Relaxed structures from a DFT study of these cases:
- an O vacancy near the interface of amorphous HfO2 on amorphous InGaZn4O7
- an O vacancy with added F near the interface of amorphous HfO2 on amorphous InGaZn4O7

They can include metastable forms and reference structures, such as a clean host or a free molecule. Learned potentials proposed many of the starting structures, and made any amorphous part.

A periodic cell (FGa11Hf40In11O156Zn44, charge +1), relaxed in HSE06:
263
Lattice="11 0 0 0 11 0 0 0 26.5684" pbc="T T T"
O 4.418 8.609 0.115
O 10.939 7.186 0.543
O 2.951 6.477 0.643
In 1.508 2.578 0.824
O 6.812 8.97 0.932
F 9.686 9.678 0.999
Zn 7.355 7.095 1.099
Zn 0.262 10.915 1.126
O 6.174 5.549 1.307
Zn 5.789 1.857 1.427
Zn 2.885 8.362 1.428
O 1.278 4.521 1.452
O 1.879 9.962 1.465
O 5.219 10.986 1.518
In 7.782 10.623 1.661
O 10.87 1.646 2.024
Zn 4.423 6.003 1.978
Zn 3.347 0.076 2.146
O 7.779 1.531 2.34
Zn 10.226 7.721 2.252
O 2.631 1.88 2.452
Zn 5.533 9.103 2.512
O 5.356 3.292 2.591
O 8.901 4.158 2.71
Zn 6.915 4.38 2.707
Ga 9.306 2.401 2.796
O 8.438 7.238 2.786
O 4.219 7.795 2.871
Zn 1.482 5.172 3.213
O 3.447 5.427 3.622
O 7.015 9.951 3.607
Zn 0.991 1.863 3.721
O 0.121 6.499 3.685
In 3.725 3.225 3.767
O 10.274 9.163 3.89
O 3.97 10.583 3.996
In 9.007 5.703 4.177
Zn 5.749 0.232 4.424
O 1.721 3.541 4.437
O 9.97 1.881 4.511
Zn 8.239 8.698 4.452
O 7.064 4.886 4.634
Ga 3.611 7.045 4.621
O 2.188 8.358 4.587
Zn 10.161 10.938 4.737
Ga 0.407 7.963 4.792
O 5.009 2.084 5.044
O 1.274 0.313 5.093
Ga 2.735 10.037 5.174
Zn 6.368 3.367 5.517
O 8.278 7.199 5.677
O 5.051 7.402 5.699
Zn 1.042 4.698 5.928
O 10.04 4.965 5.88
Zn 9.573 3.062 6.123
Zn 6.509 6.152 6.112
O 8.893 10.401 6.095
O 2.382 6.1 6.269
O 6.006 10.861 6.395
O 0.078 7.941 6.584
Ga 1.187 1.357 6.654
O 7.774 2.42 6.733
Zn 4.676 1.327 6.788
Zn 5.353 8.988 6.773
Ga 7.69 0.509 6.941
O 0.475 3.006 6.929
O 5.348 4.516 6.903
O 3.299 9.515 6.883
In 9.454 6.583 7.343
O 2.852 1.133 7.399
Zn 10.19 9.578 7.379
Zn 3.701 5.313 7.509
Zn 1.99 7.669 7.57
O 0.089 0.322 7.704
O 7.618 5.546 7.989
In 6.567 3.684 8.446
O 6.338 8.351 8.369
O 5.239 2.04 8.515
Ga 2.671 10.473 8.476
O 7.703 0.268 8.747
Zn 0.642 3.902 8.734
O 10.676 5.584 8.737
O 9.388 8.4 8.748
O 1.448 9.117 8.828
O 2.609 4.167 8.913
O 3.488 6.911 8.856
Zn 3.319 2.373 9.225
Ga 0.249 0.934 9.444
Zn 4.634 8.364 9.494
Zn 5.747 0.547 9.619
In 6.744 6.479 9.625
O 4.193 10.263 9.603
O 2.05 0.792 9.824
O 10.692 2.602 9.82
In 7.704 9.357 9.807
O 5.355 4.919 10.039
In 10.934 8.956 10.292
Zn 8.263 1.371 10.428
O 7.366 3.139 10.406
O 10.12 10.886 10.382
In 3.307 5.531 10.466
Ga 10.281 5.939 10.469
O 8.434 6.131 10.88
O 6.082 8.015 10.868
O 4.073 2.107 11.05
O 6.913 0 11.089
O 0.525 7.146 11.061
Zn 5.569 3.366 11.374
In 3.332 0.004 11.538
O 8.941 8.88 11.485
Zn 8.433 4.281 11.633
O 10.433 4.572 11.714
Zn 10.769 2.64 11.779
O 1.595 9.839 11.932
O 3.709 6.975 12.016
O 2.319 4.629 12.099
Zn 2.052 7.988 12.157
Zn 9.425 10.635 12.237
O 9.082 1.615 12.288
Zn 2.75 2.689 12.411
Zn 8.302 7.403 12.545
Ga 5.165 7.975 12.576
O 4.716 9.765 12.587
Zn 6.375 10.804 12.939
O 1.023 1.856 12.985
Zn 0.563 5.465 13.077
O 5.145 4.028 13.178
O 6.541 7.043 13.416
O 3.722 0.962 13.46
O 8.185 4.115 13.557
Zn 3.479 5.096 13.665
Zn 1.044 10.886 13.697
O 6.541 1.633 13.783
O 1.397 7.141 13.765
Ga 8.268 2.287 13.854
O 9.552 6.674 13.879
O 10.204 9.991 13.875
Zn 6.496 5.103 13.969
Zn 10.745 8.138 14.321
O 7.167 9.603 14.279
O 2.956 3.212 14.415
O 10.934 4.284 14.642
Zn 4.074 10.28 14.604
Hf 4.809 2.246 14.686
O 4.513 8.212 14.708
O 2.184 9.751 14.898
Hf 1.135 2.708 14.997
O 9.297 1.538 15.177
Hf 9.28 5.273 15.344
Hf 2.572 7.732 15.406
Hf 8.739 10.342 15.369
O 3.089 5.774 15.466
Hf 6.51 7.856 15.512
O 0.965 0.879 15.616
O 7.268 5.907 15.608
O 4.772 0.698 16.018
O 5.097 3.782 16.048
O 0.639 7.961 16.145
O 8.47 8.357 16.101
O 8.196 3.779 16.235
O 7.537 0.47 16.553
O 10.241 10.011 16.618
O 1.835 3.322 16.822
Hf 1.301 10.281 16.862
O 5.384 6.564 17.007
O 5.872 9.105 16.998
Hf 3.386 4.643 17.143
O 9.818 6.035 17.133
Hf 8.737 2.078 17.21
O 2.896 8.756 17.187
Hf 6.593 4.716 17.365
Hf 10.085 8.047 17.443
Hf 5.845 0.069 17.663
O 1.937 0.688 18.093
O 10.251 3.509 18.051
Hf 4.483 7.928 18.167
O 10.141 1.035 18.299
O 7.242 2.848 18.319
O 2.997 6.228 18.366
Hf 0.906 2.296 18.513
O 4.889 4.256 18.507
O 0.32 9.384 18.63
O 7.679 5.814 18.748
O 8.751 8.65 18.915
O 7.481 0.257 19.013
O 4.722 9.873 18.961
O 5.093 1.474 19.215
O 2.321 3.787 19.224
Hf 9.551 5.084 19.178
O 0.324 6.846 19.354
Hf 9.353 10.594 19.559
O 5.623 7.411 19.826
Hf 4.188 3.208 20.086
Hf 1.851 5.657 20.1
Hf 7.198 1.961 20.292
Hf 7.659 7.651 20.265
O 8.644 3.61 20.37
Hf 1.051 8.742 20.356
O 0.615 1.976 20.517
O 2.395 10.274 20.622
Hf 4.353 10.945 20.562
O 10.933 4.656 20.727
O 2.72 7.544 20.715
O 8.969 1.099 20.842
O 8.982 6.375 20.918
O 10.868 10.314 21.039
O 5.901 3.382 21.107
O 3.33 1.643 21.175
O 3.572 4.959 21.219
O 8.356 9.495 21.291
O 6.157 0.499 21.432
Hf 9.994 2.709 21.564
Hf 4.697 7.348 21.662
Hf 1.575 0.714 21.84
O 4.735 9.41 21.882
O 10.976 7.937 22.049
O 6.72 7.944 22.139
O 1.404 5.876 22.33
Hf 10.224 5.862 22.429
O 7.87 2.509 22.679
O 5.76 5.857 22.653
Hf 6.637 9.999 22.668
Hf 9.926 9.849 22.848
O 1.721 3.171 22.924
O 10.83 1.122 22.955
Hf 6.538 4.028 22.962
Hf 2.929 4.602 23.146
O 1.489 9.715 23.055
O 10.308 3.915 23.192
O 8.287 5.455 23.439
O 3.606 7.302 23.377
Hf 1.589 7.676 23.41
O 4.617 3.444 23.613
O 8.3 10.844 23.562
O 8.877 8.196 23.714
O 2.377 0.933 23.79
Hf 7.098 7.041 24.06
O 5.736 0.593 24.256
Hf 0.521 2.462 24.484
O 10.997 6.69 24.463
O 6.111 8.887 24.484
Hf 7.774 1.479 24.634
Hf 4.06 1.845 24.834
O 2.469 5.667 24.844
Zn 9.129 4.121 24.876
O 10.701 9.699 24.851
O 7.162 3.541 24.962
Hf 1.812 10.41 25.027
O 9.544 2.105 25.124
O 5.601 6.113 25.246
O 2.131 8.384 25.258
O 2.389 2.916 25.54
Hf 3.916 7.148 25.466
Hf 9.865 8.001 25.515
O 0.001 4.129 25.725
O 3.667 10.999 25.767
O 8.182 7 25.892
Hf 5.58 10.172 26.023
O 0.834 0.905 26.068
Zn 5.904 4.397 26.247
O 7.305 0.369 26.309
O 5.051 2.624 26.372
Hf 1.095 5.676 26.377
